Relaxed point defects in CdSrB8O14 (Pm)

Each is one defect in a periodic cell, named by the atoms that it adds and removes. Nearby atoms may have rearranged, and its site needn't be the most stable one. Unless it was free, the lattice is the bulk crystal's, which may come from another functional.

One interstitial O atom (B40Cd5O71Sr5, charge -1, atomic moments summing to 0.9 μB), loosely relaxed in r2SCAN:
121
Lattice="-4.4297 0 -8.4421 8.7869 0 -4.1639 0 -10.6825 0" pbc="T T T"
O 2.656 -8.026 -11.435
O 2.656 -2.655 -11.436
O 4.98 -9.005 -11.205
O 4.982 -1.679 -11.215
O 3.276 0.001 -11.073
B 1.365 -7.946 -10.854
Sr 3.017 -5.34 -10.894
B 1.365 -2.734 -10.855
B 4.03 -9.664 -10.375
B 4.04 -1.018 -10.384
O 4.979 -10.677 -9.749
O -1.036 -9.257 -9.3
O 1.563 -7.685 -9.308
O 5.974 -7.741 -9.302
O 1.567 -2.993 -9.309
O 5.975 -2.941 -9.303
O -1.035 -1.425 -9.301
O 3.34 -9.183 -9.246
O 3.352 -1.498 -9.25
O 1.191 -5.34 -9.025
O 5.611 -5.341 -9.035
O -0.664 -6.838 -8.929
O 3.732 -6.804 -8.912
O 3.734 -3.878 -8.913
O -0.661 -3.843 -8.931
B -1.431 -8.017 -8.718
B 2.93 -7.963 -8.716
B -3.639 -6.615 -8.656
B -3.638 -4.068 -8.656
B -1.429 -2.665 -8.719
B 2.935 -2.717 -8.718
B 0.729 -6.641 -8.609
B 5.138 -6.633 -8.603
B 0.732 -4.039 -8.61
B 5.14 -4.048 -8.604
Cd -2.899 -0.006 -8.586
Cd 1.449 -10.681 -8.537
Cd 6.005 0 -8.022
O -1.591 -8.277 -7.204
O 2.751 -8.269 -7.179
O 0.925 -6.8 -7.172
O 5.357 -6.789 -7.182
O -3.369 -6.707 -7.227
O -3.364 -3.979 -7.227
O 0.928 -3.88 -7.173
O 5.358 -3.892 -7.183
O -1.588 -2.406 -7.205
O 2.752 -2.409 -7.181
O 7.152 -8.332 -7.144
O 7.152 -2.35 -7.145
O -1.254 0 -6.965
O 3.175 0.001 -6.998
O 0.628 -9.224 -6.856
O 0.63 -1.456 -6.856
O 4.982 -9.162 -6.705
Sr 3.076 -5.341 -6.658
B -2.96 -2.752 -6.651
O 4.983 -1.519 -6.705
B 1.379 -8.016 -6.601
B -2.959 -7.93 -6.647
Sr -1.244 -5.34 -6.634
Sr 7.471 -5.34 -6.599
B 1.381 -2.664 -6.602
B -0.769 -9.405 -6.502
B 3.57 -9.397 -6.474
B 5.775 -7.976 -6.532
B 5.775 -2.706 -6.532
B -0.769 -1.277 -6.503
B 3.572 -1.283 -6.474
O 3.244 -9.303 -5.07
O -0.962 -9.246 -5.075
O 1.527 -7.738 -5.088
O 5.974 -7.643 -5.083
O 5.975 -3.04 -5.083
O 1.528 -2.943 -5.089
O -0.962 -1.435 -5.075
O 3.245 -1.377 -5.07
O 7.718 -9.21 -4.974
O 7.717 -1.471 -4.975
O 3.683 -6.894 -4.775
O 1.162 -5.341 -4.833
O 5.498 -5.341 -4.815
O 3.683 -3.787 -4.776
O -0.687 -6.84 -4.675
O 8.189 -6.818 -4.708
O 8.19 -3.863 -4.707
O -0.686 -3.842 -4.676
B 2.9 -8.052 -4.499
B -1.433 -8.045 -4.497
B -1.434 -2.637 -4.498
B 2.901 -2.628 -4.5
B 7.328 -7.94 -4.39
B 0.721 -6.648 -4.387
B 5.056 -6.642 -4.384
B 0.721 -4.033 -4.388
B 5.056 -4.039 -4.384
B 7.33 -2.742 -4.39
Cd 1.399 0 -4.248
Cd 6.05 0 -4.098
O 2.78 -8.303 -2.982
O 0.964 -6.807 -2.967
O 0.964 -3.874 -2.968
O 2.78 -2.378 -2.983
O 5.155 -6.779 -2.944
O 5.154 -3.902 -2.944
O 3.177 0.001 -2.732
O 5.054 -9.206 -2.589
O 5.054 -1.475 -2.59
O -1.134 0 -2.644
O 0.647 -9.194 -2.521
O 0.647 -1.487 -2.52
B 1.43 -8 -2.36
Sr 3.087 -5.34 -2.427
B 1.431 -2.682 -2.36
B 3.649 -9.401 -2.288
B 3.65 -1.28 -2.289
B -0.751 -9.369 -2.195
B -0.751 -1.312 -2.196
O 1.638 -7.708 -0.882
O 1.64 -2.976 -0.883
O 1.246 -5.342 -0.694

One interstitial Sr atom (B40Cd5O70Sr6, charge +2), loosely relaxed in r2SCAN:
121
Lattice="-4.4297 0 -8.4421 8.7869 0 -4.1639 0 -10.6825 0" pbc="T T T"
O 2.711 -8.341 -11.439
O 2.711 -2.341 -11.439
O 3.271 0 -11.203
O 5.012 -9.168 -11.041
O 5.013 -1.515 -11.041
B 1.376 -7.9 -10.778
Sr 3.127 -5.341 -10.838
B 1.376 -2.783 -10.778
B 3.618 -9.351 -10.73
B 3.618 -1.332 -10.73
O -1.208 -9.314 -9.296
O 3.334 -9.252 -9.316
O 1.621 -7.65 -9.321
O 5.997 -7.732 -9.312
O 1.62 -3.032 -9.321
O 5.997 -2.95 -9.312
O -1.207 -1.368 -9.297
O 3.334 -1.431 -9.315
O 1.13 -5.341 -9.05
O 5.588 -5.341 -9.103
O -0.664 -6.91 -8.986
O -0.665 -3.773 -8.987
Sr 5.697 -0.001 -8.983
O 3.767 -6.856 -8.915
O 3.766 -3.826 -8.916
B -1.498 -8.036 -8.727
B 2.957 -8.002 -8.72
B -3.691 -6.643 -8.657
B -3.691 -4.039 -8.657
B 2.956 -2.681 -8.721
B -1.498 -2.647 -8.727
B 0.712 -6.64 -8.616
B 5.165 -6.627 -8.628
B 5.164 -4.055 -8.628
B 0.711 -4.042 -8.616
Cd -3.011 0 -8.567
Cd 1.445 0 -8.432
O -1.629 -8.278 -7.228
O 2.747 -8.293 -7.219
O 7.185 -8.301 -7.208
O -3.453 -6.78 -7.229
O 0.921 -6.802 -7.194
O 5.407 -6.74 -7.202
O -3.453 -3.902 -7.23
O 0.921 -3.881 -7.194
O 5.407 -3.943 -7.202
O -1.629 -2.404 -7.228
O 2.746 -2.39 -7.219
O 7.184 -2.382 -7.208
O 3.212 0 -7.01
O 0.618 -9.216 -6.894
O 4.973 -9.1 -6.893
O 4.973 -1.582 -6.892
O 0.619 -1.466 -6.894
O -1.293 0 -6.945
Sr -1.293 -5.341 -6.688
B -2.986 -7.972 -6.646
B 1.373 -8.006 -6.621
B 5.816 -7.933 -6.614
Sr 3.101 -5.34 -6.641
B -2.985 -2.71 -6.646
B 1.372 -2.677 -6.621
B 5.815 -2.75 -6.614
B -0.774 -9.392 -6.537
B 3.561 -9.359 -6.532
B -0.774 -1.291 -6.537
B 3.561 -1.324 -6.531
Cd 5.903 0 -5.799
O 3.348 -9.274 -5.105
O 7.74 -9.291 -5.114
O -0.953 -9.217 -5.124
O 1.581 -7.735 -5.125
O 5.979 -7.73 -5.113
O 5.979 -2.953 -5.113
O 1.58 -2.948 -5.125
O -0.954 -1.465 -5.124
O 3.347 -1.409 -5.105
O 7.739 -1.391 -5.114
O 1.222 -5.341 -4.863
O 5.556 -5.341 -4.896
O 3.743 -6.872 -4.71
O 8.126 -6.883 -4.688
O -0.65 -6.818 -4.742
O -0.65 -3.865 -4.742
O 3.743 -3.811 -4.71
O 8.126 -3.799 -4.688
B -1.402 -8.005 -4.554
B -1.402 -2.677 -4.554
B 2.946 -8.032 -4.513
B 7.336 -8.042 -4.506
B 2.946 -2.651 -4.513
B 7.336 -2.641 -4.506
B 0.749 -6.632 -4.431
B 5.14 -6.626 -4.413
B 0.749 -4.05 -4.431
B 5.14 -4.056 -4.413
Cd 1.436 0 -4.321
Cd 5.72 -0.001 -3.344
O 2.755 -8.296 -2.996
O 0.957 -6.789 -3.001
O 5.407 -6.731 -2.989
O 5.407 -3.952 -2.989
O 0.956 -3.894 -3.001
O 2.754 -2.386 -2.996
O -1.142 0 -2.905
O 3.257 0 -2.798
O 0.663 -9.199 -2.639
O 0.663 -1.483 -2.638
Sr -1.23 -5.34 -2.456
B -0.715 -9.373 -2.383
O 4.933 -9.032 -2.437
B 1.403 -7.981 -2.405
Sr 3.104 -5.341 -2.433
B 1.403 -2.702 -2.405
O 4.933 -1.651 -2.439
B -0.716 -1.31 -2.383
B 3.526 -9.362 -2.244
B 3.526 -1.321 -2.245
O 1.58 -7.7 -0.908
O 1.58 -2.982 -0.908
O 1.153 -5.341 -0.668

One interstitial Sr atom (B40Cd5O70Sr6, charge +1, atomic moments summing to 0.7 μB), loosely relaxed in r2SCAN:
121
Lattice="-4.4297 0 -8.4421 8.7869 0 -4.1639 0 -10.6825 0" pbc="T T T"
O 2.707 -8.347 -11.437
O 2.707 -2.336 -11.438
O 3.244 0 -11.164
O 5.003 -9.168 -11.025
O 5.003 -1.515 -11.024
B 1.369 -7.937 -10.765
Sr 3.089 -5.34 -10.848
B 1.369 -2.745 -10.765
B 3.599 -9.361 -10.722
O 0.527 -9.091 -10.747
O 0.528 -1.591 -10.748
B 3.599 -1.322 -10.722
O -1.271 -9.332 -9.286
O 3.33 -9.235 -9.304
O 5.998 -7.73 -9.306
O 1.637 -7.618 -9.32
O 1.637 -3.064 -9.32
O 5.998 -2.953 -9.306
O -1.271 -1.351 -9.287
O 3.33 -1.447 -9.304
O 1.091 -5.341 -9.06
O 5.602 -5.341 -9.107
O -0.673 -6.935 -8.993
O -0.673 -3.748 -8.994
Sr 5.682 -0.001 -8.984
O 3.775 -6.84 -8.9
O 3.775 -3.843 -8.9
B -1.524 -8.05 -8.725
B 2.957 -7.987 -8.714
B -3.692 -6.631 -8.652
B -3.692 -4.051 -8.652
B 2.957 -2.696 -8.714
B -1.524 -2.633 -8.726
B 0.698 -6.646 -8.621
B 5.177 -6.621 -8.621
B 5.177 -4.061 -8.621
B 0.697 -4.036 -8.621
Cd -3.107 -0.001 -8.576
Cd 1.438 -0.001 -8.492
O -1.641 -8.279 -7.224
O 2.729 -8.281 -7.223
O 7.188 -8.308 -7.205
O -3.451 -6.779 -7.223
O 0.905 -6.798 -7.197
O 5.432 -6.721 -7.198
O 5.432 -3.962 -7.198
O -3.451 -3.904 -7.223
O 0.905 -3.885 -7.197
O -1.641 -2.403 -7.225
O 2.729 -2.401 -7.223
O 7.188 -2.374 -7.206
O 3.208 0 -7.025
O 0.608 -9.215 -6.904
O 4.949 -9.06 -6.937
O 4.949 -1.622 -6.937
O 0.608 -1.467 -6.904
O -1.306 0 -6.947
Sr -1.298 -5.34 -6.689
B -2.995 -7.975 -6.639
B 1.362 -8.005 -6.627
B 5.819 -7.933 -6.618
Sr 3.1 -5.34 -6.644
B -2.995 -2.708 -6.639
B 1.362 -2.677 -6.627
B 5.818 -2.75 -6.618
B -0.784 -9.397 -6.541
B 3.555 -9.353 -6.544
B -0.784 -1.286 -6.541
B 3.555 -1.33 -6.544
Cd 5.872 -0.001 -5.845
O 3.316 -9.267 -5.124
O -0.96 -9.221 -5.127
O 7.894 -9.219 -5.105
O 1.575 -7.725 -5.129
O 6.003 -7.736 -5.122
O 1.575 -2.957 -5.129
O 6.003 -2.947 -5.122
O -0.961 -1.461 -5.127
O 7.894 -1.463 -5.105
O 3.316 -1.415 -5.124
O 1.212 -5.341 -4.88
O 5.573 -5.341 -4.864
O 3.753 -6.877 -4.744
O -0.651 -6.82 -4.733
O 8.116 -6.829 -4.651
O -0.651 -3.862 -4.733
O 8.116 -3.854 -4.652
O 3.753 -3.806 -4.744
B -1.402 -8.013 -4.545
B 2.949 -8.031 -4.524
B 7.372 -8.035 -4.506
B -1.402 -2.669 -4.545
B 2.949 -2.652 -4.525
B 7.372 -2.648 -4.506
B 0.752 -6.632 -4.436
B 5.147 -6.642 -4.417
B 0.752 -4.05 -4.436
B 5.147 -4.041 -4.417
Cd 1.468 -0.001 -4.344
Cd 5.658 -0.001 -3.456
O 2.791 -8.282 -2.995
O 0.978 -6.774 -3.007
O 5.373 -6.779 -2.991
O 0.978 -3.909 -3.007
O 5.373 -3.903 -2.991
O 2.791 -2.4 -2.995
O -1.112 0 -2.855
O 3.241 0 -2.787
O 0.689 -9.182 -2.71
O 0.689 -1.501 -2.71
B -0.674 -9.361 -2.365
B 1.423 -7.975 -2.421
Sr -1.228 -5.34 -2.438
Sr 3.129 -5.34 -2.432
B 1.423 -2.707 -2.422
B -0.674 -1.322 -2.365
B 3.533 -9.379 -2.219
B 3.533 -1.304 -2.219
O 1.562 -7.695 -0.913
O 1.562 -2.987 -0.914
O 1.187 -5.341 -0.659

One interstitial Cd atom (B40Cd6O70Sr5, charge +2), loosely relaxed in r2SCAN:
121
Lattice="-4.4297 0 -8.4421 8.7869 0 -4.1639 0 -10.6825 0" pbc="T T T"
O 2.715 -8.293 -11.38
O 2.715 -2.388 -11.379
O 3.173 0.001 -11.152
O 4.937 -9.065 -11.106
O 4.936 -1.616 -11.106
B 1.352 -8.005 -10.781
Sr 3.074 -5.341 -10.818
B 1.352 -2.676 -10.781
B 3.54 -9.358 -10.707
B 3.54 -1.324 -10.707
O -1.042 -9.252 -9.299
O 3.36 -9.263 -9.27
O 1.576 -7.737 -9.285
O 5.968 -7.742 -9.284
O 1.576 -2.945 -9.285
O 5.968 -2.94 -9.284
O -1.043 -1.429 -9.298
O 3.36 -1.419 -9.27
O 1.191 -5.341 -9.044
O 5.574 -5.341 -9.036
O 3.737 -6.857 -8.892
O -0.656 -6.847 -8.916
O -0.656 -3.834 -8.916
O 3.737 -3.825 -8.892
B -1.44 -8.013 -8.714
B 2.951 -8.022 -8.68
B -1.441 -2.668 -8.713
B 2.951 -2.66 -8.68
B -3.643 -6.623 -8.629
B 0.741 -6.636 -8.599
B 5.133 -6.63 -8.579
B -3.644 -4.059 -8.628
B 5.133 -4.052 -8.578
B 0.741 -4.045 -8.599
Cd 1.47 0 -8.497
Cd 5.65 0.001 -7.736
O -1.613 -8.303 -7.21
O 2.779 -8.282 -7.16
O 7.143 -8.339 -7.161
O 0.963 -6.776 -7.17
O 5.378 -6.763 -7.154
O -3.382 -6.721 -7.204
O -3.383 -3.96 -7.203
O 0.963 -3.905 -7.17
O 5.378 -3.919 -7.154
O -1.614 -2.379 -7.21
O 2.779 -2.399 -7.16
O 7.143 -2.343 -7.161
O -1.067 0.001 -7.091
O 3.243 0.001 -6.963
O 0.679 -9.18 -6.822
O 0.679 -1.502 -6.822
B -0.696 -9.363 -6.554
O 4.962 -9.092 -6.581
B 1.417 -7.967 -6.576
B -2.988 -7.924 -6.625
Sr -1.236 -5.341 -6.627
Sr 3.108 -5.341 -6.595
Sr 7.521 -5.341 -6.556
B -2.988 -2.757 -6.624
B 1.416 -2.714 -6.575
O 4.962 -1.589 -6.582
B -0.696 -1.319 -6.553
B 5.799 -7.927 -6.501
B 5.799 -2.754 -6.501
B 3.541 -9.369 -6.407
B 3.541 -1.312 -6.407
Cd -2.885 0.001 -6.017
O -1.037 -9.293 -5.124
O 1.567 -7.699 -5.075
O 1.567 -2.981 -5.074
O -1.038 -1.388 -5.124
O 3.213 -9.31 -5.022
O 7.718 -9.264 -5.026
O 6.029 -7.651 -5.043
O 6.029 -3.031 -5.042
O 3.214 -1.371 -5.021
O 7.717 -1.417 -5.025
O 1.144 -5.34 -4.808
O 5.539 -5.341 -4.775
O -0.677 -6.883 -4.705
O 3.745 -6.907 -4.703
O -0.677 -3.798 -4.705
O 3.744 -3.775 -4.703
O 8.176 -6.863 -4.631
O 8.175 -3.818 -4.631
B -1.457 -8.048 -4.513
B 2.914 -8.034 -4.452
B -1.457 -2.633 -4.513
B 2.914 -2.647 -4.452
B 7.362 -8.008 -4.437
B 0.716 -6.648 -4.378
B 0.716 -4.033 -4.378
B 7.361 -2.673 -4.437
B 5.123 -6.642 -4.339
B 5.122 -4.04 -4.339
Cd 1.386 0.001 -4.332
Cd 5.867 0 -4.195
O 2.771 -8.285 -2.954
O 0.93 -6.812 -2.951
O 0.929 -3.869 -2.951
O 2.771 -2.396 -2.953
O 5.327 -6.801 -2.915
O 5.327 -3.88 -2.914
O -1.166 0.001 -2.753
O 3.124 0.001 -2.707
O 5.022 -9.215 -2.597
O 5.022 -1.466 -2.595
O 0.646 -9.218 -2.538
O 0.646 -1.463 -2.537
B 1.417 -7.985 -2.351
Sr 3.11 -5.341 -2.402
B 1.417 -2.696 -2.351
B -0.782 -9.376 -2.267
B 3.629 -9.39 -2.28
B -0.782 -1.305 -2.266
B 3.629 -1.291 -2.279
O 1.623 -7.711 -0.87
O 1.622 -2.971 -0.869
Cd 1.497 -10.681 -0.776
O 1.201 -5.341 -0.677

One interstitial Cd atom (B40Cd6O70Sr5, charge +1, atomic moments summing to 0.7 μB), loosely relaxed in r2SCAN:
121
Lattice="-4.4297 0 -8.4421 8.7869 0 -4.1639 0 -10.6825 0" pbc="T T T"
O 2.695 -8.281 -11.387
O 2.695 -2.4 -11.387
O 4.914 -9.032 -11.157
O 4.913 -1.649 -11.158
O 3.169 0 -11.169
B 1.339 -8.001 -10.786
Sr 3.071 -5.34 -10.825
B 1.339 -2.68 -10.786
B 3.535 -9.351 -10.725
B 3.535 -1.331 -10.725
O -1.057 -9.259 -9.295
O 3.322 -9.251 -9.296
O 1.57 -7.717 -9.292
O 5.995 -7.743 -9.296
O 1.57 -2.964 -9.292
O 5.995 -2.938 -9.297
O -1.058 -1.422 -9.295
O 3.322 -1.431 -9.296
O 1.179 -5.341 -9.06
O 5.583 -5.341 -9.022
O -0.66 -6.851 -8.908
O 3.748 -6.859 -8.917
O -0.66 -3.83 -8.908
O 3.747 -3.823 -8.917
B -1.442 -8.022 -8.701
B 2.95 -8.017 -8.695
B -1.443 -2.66 -8.701
B 2.95 -2.664 -8.695
B -3.636 -6.618 -8.622
B 0.738 -6.634 -8.603
B 5.145 -6.643 -8.588
B -3.636 -4.064 -8.622
B 0.738 -4.047 -8.603
B 5.144 -4.038 -8.589
Cd 1.494 0 -8.525
Cd 5.627 0.001 -7.779
O -1.611 -8.309 -7.204
O 2.802 -8.269 -7.164
O 7.145 -8.34 -7.16
O 0.976 -6.762 -7.174
O 5.363 -6.791 -7.162
O -3.364 -6.706 -7.2
O -3.364 -3.975 -7.2
O 0.976 -3.919 -7.174
O 5.362 -3.89 -7.162
O -1.612 -2.372 -7.204
O 2.802 -2.412 -7.164
O 7.145 -2.341 -7.16
O -1.063 0.001 -7.02
O 3.23 0.001 -6.957
O 0.697 -9.165 -6.893
O 0.697 -1.516 -6.894
B 1.429 -7.964 -6.594
B -2.989 -7.929 -6.631
Sr -1.245 -5.34 -6.618
Sr 3.128 -5.34 -6.594
Sr 7.5 -5.34 -6.553
B -2.989 -2.752 -6.632
B 1.429 -2.717 -6.594
B -0.662 -9.354 -6.531
O 4.971 -9.119 -6.499
B 5.797 -7.95 -6.497
B 5.797 -2.732 -6.497
O 4.97 -1.562 -6.499
B -0.662 -1.327 -6.531
B 3.543 -9.38 -6.394
B 3.543 -1.301 -6.394
Cd -2.933 0.001 -6.006
O -0.872 -9.215 -5.106
O 1.553 -7.695 -5.083
O 1.553 -2.986 -5.083
O -0.872 -1.467 -5.106
O 3.169 -9.322 -5.018
O 7.708 -9.252 -5.02
O 6.037 -7.626 -5.045
O 6.037 -3.055 -5.045
O 3.169 -1.359 -5.018
O 7.707 -1.429 -5.02
O 1.184 -5.341 -4.801
O 5.508 -5.341 -4.787
O 3.735 -6.923 -4.711
O -0.681 -6.823 -4.667
O -0.682 -3.858 -4.667
O 3.734 -3.758 -4.712
O 8.179 -6.851 -4.619
O 8.179 -3.83 -4.619
B -1.416 -8.036 -4.512
B 2.894 -8.046 -4.453
B -1.416 -2.645 -4.512
B 2.894 -2.635 -4.453
B 7.358 -7.997 -4.434
B 0.722 -6.636 -4.373
B 0.722 -4.045 -4.373
B 7.358 -2.685 -4.434
B 5.109 -6.646 -4.346
B 5.109 -4.035 -4.346
Cd 1.298 0.001 -4.331
Cd 5.857 0 -4.225
O 2.765 -8.283 -2.948
O 0.938 -6.807 -2.944
O 5.308 -6.797 -2.92
O 0.938 -3.874 -2.944
O 5.308 -3.885 -2.92
O 2.765 -2.398 -2.948
O -1.163 0.001 -2.727
O 3.111 0.001 -2.706
O 5.01 -9.213 -2.595
O 5.01 -1.469 -2.595
O 0.644 -9.211 -2.519
O 0.644 -1.47 -2.519
Sr 3.105 -5.34 -2.399
B -0.788 -9.381 -2.26
B 3.615 -9.396 -2.278
B 1.415 -7.983 -2.342
B 1.415 -2.698 -2.342
B -0.788 -1.3 -2.26
B 3.615 -1.286 -2.278
O 1.624 -7.704 -0.863
O 1.624 -2.977 -0.863
O 1.21 -5.341 -0.68
Cd 1.472 0.001 -0.721

One interstitial B atom (B41Cd5O70Sr5, charge +3), loosely relaxed in r2SCAN:
121
Lattice="-4.4297 0 -8.4421 8.7869 0 -4.1639 0 -10.6825 0" pbc="T T T"
O 2.767 -8.316 -11.408
O 2.766 -2.366 -11.408
O 3.125 0 -11.21
O 5.007 -9.245 -10.981
O 5.007 -1.437 -10.981
B 1.393 -8.006 -10.785
Sr 3.088 -5.341 -10.81
B 1.392 -2.675 -10.784
B 3.572 -9.402 -10.746
B 3.571 -1.28 -10.746
O -1.024 -9.264 -9.263
O 3.303 -9.284 -9.294
O 1.587 -7.722 -9.286
O 1.587 -2.961 -9.286
O -1.025 -1.418 -9.263
O 3.303 -1.397 -9.293
O 5.988 -7.787 -9.241
O 5.988 -2.894 -9.241
O 1.184 -5.341 -9.01
O 5.588 -5.341 -8.992
O -0.662 -6.855 -8.894
O 3.749 -6.88 -8.896
O -0.663 -3.827 -8.894
O 3.749 -3.802 -8.896
B -1.438 -8.022 -8.713
B 2.934 -8.025 -8.682
B -1.438 -2.659 -8.713
B 2.934 -2.656 -8.682
Cd 4.947 -10.681 -8.577
B -3.663 -6.658 -8.602
B 0.738 -6.642 -8.582
B 5.126 -6.643 -8.55
B -3.663 -4.024 -8.602
B 0.738 -4.04 -8.582
Cd -3.038 0 -8.566
Cd 1.346 0 -8.563
B 5.125 -4.039 -8.55
O -1.61 -8.331 -7.161
O 2.771 -8.314 -7.17
O -3.433 -6.838 -7.176
O 0.955 -6.818 -7.158
O 0.955 -3.864 -7.158
O -3.433 -3.844 -7.176
O -1.61 -2.352 -7.161
O 2.772 -2.368 -7.17
O 7.18 -8.299 -7.145
O 5.358 -6.806 -7.134
O 5.358 -3.876 -7.133
O 7.18 -2.383 -7.145
O -1.239 0 -7.069
O 3.153 0 -6.935
O 0.623 -9.23 -6.762
O 5.023 -9.215 -6.784
O 0.622 -1.452 -6.762
O 5.023 -1.466 -6.784
B -0.768 -9.429 -6.645
B -3.005 -8.044 -6.592
B 1.409 -8.008 -6.565
Sr -1.286 -5.341 -6.635
Sr 3.076 -5.34 -6.607
B 1.409 -2.674 -6.565
B -3.006 -2.637 -6.591
B -0.768 -1.253 -6.645
B 3.611 -9.384 -6.459
B 5.774 -8.007 -6.53
Sr 7.523 -5.341 -6.545
B 5.774 -2.674 -6.53
B 3.611 -1.298 -6.46
O 7.756 -9.307 -5.084
O 1.626 -7.724 -5.076
O 5.997 -7.741 -5.058
O 1.625 -2.958 -5.076
O 5.997 -2.94 -5.058
O 7.756 -1.375 -5.084
O -1.087 -9.47 -5.021
O 3.405 -9.254 -5.039
O 3.405 -1.427 -5.039
O -1.087 -1.213 -5.021
O -0.63 -6.984 -4.755
O 1.103 -5.341 -4.838
O 5.623 -5.341 -4.786
O -0.63 -3.698 -4.754
O 8.166 -6.897 -4.672
O 3.766 -6.842 -4.675
O 3.766 -3.839 -4.675
O 8.166 -3.785 -4.672
B 2.99 -8.006 -4.456
B 7.362 -8.05 -4.462
B 2.989 -2.676 -4.457
B 7.362 -2.632 -4.462
B -1.488 -8.021 -4.438
B 0.753 -6.665 -4.385
B 0.753 -4.016 -4.385
B -1.488 -2.661 -4.437
B -1.113 0 -4.351
B 5.161 -6.635 -4.35
B 5.161 -4.046 -4.35
Cd 1.741 0.001 -4.306
Cd 5.752 0 -4.227
O 2.81 -8.3 -2.953
O 0.972 -6.801 -2.962
O 0.972 -3.88 -2.962
O 2.81 -2.382 -2.953
O -1.155 0.001 -2.973
O 5.382 -6.805 -2.929
O 5.382 -3.876 -2.929
O 3.221 0 -2.689
O 0.654 -9.201 -2.626
O 0.654 -1.48 -2.626
O 5.061 -9.213 -2.549
O 5.061 -1.468 -2.549
B 1.448 -7.996 -2.37
Sr 3.134 -5.341 -2.372
B 1.448 -2.686 -2.37
B -0.723 -9.292 -2.291
B -0.723 -1.39 -2.291
B 3.662 -9.391 -2.235
B 3.662 -1.291 -2.235
O 1.626 -7.736 -0.87
O 1.625 -2.946 -0.87
O 1.192 -5.341 -0.579

One interstitial B atom (B41Cd5O70Sr5, charge +2, atomic moments summing to 0.7 μB), relaxed in r2SCAN:
121
Lattice="-4.4297 0 -8.4421 8.7869 0 -4.1639 0 -10.6825 0" pbc="T T T"
O 2.76 -8.314 -11.409
O 2.759 -2.368 -11.409
O 3.13 0 -11.204
O 5 -9.218 -11.032
O 5 -1.464 -11.032
B 1.39 -8.012 -10.79
Sr 3.093 -5.341 -10.824
B 1.39 -2.67 -10.79
B 3.582 -9.4 -10.749
B 3.582 -1.282 -10.749
O -1.024 -9.267 -9.266
O 3.322 -9.28 -9.297
O 5.989 -7.789 -9.253
O 1.592 -7.724 -9.291
O 1.592 -2.958 -9.29
O 5.989 -2.893 -9.253
O -1.025 -1.415 -9.265
O 3.322 -1.402 -9.296
O 1.189 -5.341 -9.022
O 5.592 -5.341 -8.999
O -0.655 -6.857 -8.894
O 3.754 -6.876 -8.899
O -0.655 -3.824 -8.894
O 3.753 -3.806 -8.899
B -1.431 -8.029 -8.703
B 2.946 -8.029 -8.686
B -1.431 -2.653 -8.703
B 2.945 -2.653 -8.686
B -3.652 -6.655 -8.603
B 0.746 -6.643 -8.587
B 5.138 -6.649 -8.561
B -3.653 -4.027 -8.603
B 0.745 -4.039 -8.586
B 5.138 -4.033 -8.561
Cd -3.001 0 -8.551
Cd 5.011 0.001 -8.577
Cd 1.366 0.001 -8.535
O -1.603 -8.328 -7.16
O 2.78 -8.308 -7.171
O 7.172 -8.314 -7.154
O -3.419 -6.819 -7.178
O 0.968 -6.808 -7.163
O -3.419 -3.862 -7.177
O 0.968 -3.874 -7.163
O -1.603 -2.354 -7.16
O 2.78 -2.374 -7.171
O 7.172 -2.368 -7.153
O 5.364 -6.805 -7.142
O 5.364 -3.876 -7.142
O -1.222 0 -7.032
O 3.171 0 -6.948
O 0.637 -9.218 -6.788
O 0.636 -1.463 -6.788
O 5.014 -9.201 -6.723
O 5.014 -1.48 -6.723
B -0.756 -9.426 -6.588
B -3 -8.039 -6.601
B 1.415 -8.006 -6.572
Sr -1.279 -5.341 -6.625
Sr 3.094 -5.341 -6.593
B 1.415 -2.676 -6.571
B -3 -2.643 -6.601
B -0.756 -1.256 -6.588
B 5.775 -8.009 -6.528
Sr 7.519 -5.341 -6.549
B 5.774 -2.673 -6.528
B 3.609 -9.388 -6.445
B 3.608 -1.294 -6.445
O 7.74 -9.308 -5.083
O 1.615 -7.718 -5.076
O 6.008 -7.72 -5.057
O 1.615 -2.963 -5.076
O 6.008 -2.962 -5.056
O 7.74 -1.374 -5.083
O -1.006 -9.427 -5.023
O 3.353 -9.275 -5.03
O 3.352 -1.407 -5.03
O -1.006 -1.254 -5.023
O 1.109 -5.341 -4.835
O 5.607 -5.341 -4.789
O -0.638 -6.965 -4.742
O 3.766 -6.861 -4.681
O 8.176 -6.895 -4.669
O 3.765 -3.821 -4.68
O 8.176 -3.786 -4.669
O -0.639 -3.717 -4.742
B -1.472 -8.05 -4.455
B 2.974 -8.019 -4.454
B 7.365 -8.049 -4.466
B 2.973 -2.663 -4.454
B -1.472 -2.631 -4.455
B 7.365 -2.633 -4.466
B 0.746 -6.664 -4.384
B 5.159 -6.64 -4.351
B 0.745 -4.017 -4.384
B 5.159 -4.041 -4.351
B -1.428 0 -4.376
Cd 1.64 0.001 -4.27
Cd 5.77 0.001 -4.26
O 0.969 -6.801 -2.959
O 0.969 -3.88 -2.959
O -1.146 0.001 -2.951
O 2.803 -8.296 -2.949
O 5.377 -6.804 -2.929
O 5.377 -3.877 -2.928
O 2.803 -2.386 -2.948
O 3.202 0.001 -2.696
O 0.654 -9.199 -2.607
O 5.054 -9.214 -2.564
O 0.653 -1.482 -2.607
O 5.054 -1.468 -2.563
B 1.44 -7.998 -2.363
Sr 3.129 -5.341 -2.382
B 1.439 -2.683 -2.363
B -0.737 -9.33 -2.302
B -0.737 -1.352 -2.302
B 3.655 -9.397 -2.242
B 3.655 -1.285 -2.242
O 1.633 -7.73 -0.865
O 1.632 -2.952 -0.865
O 1.202 -5.341 -0.591
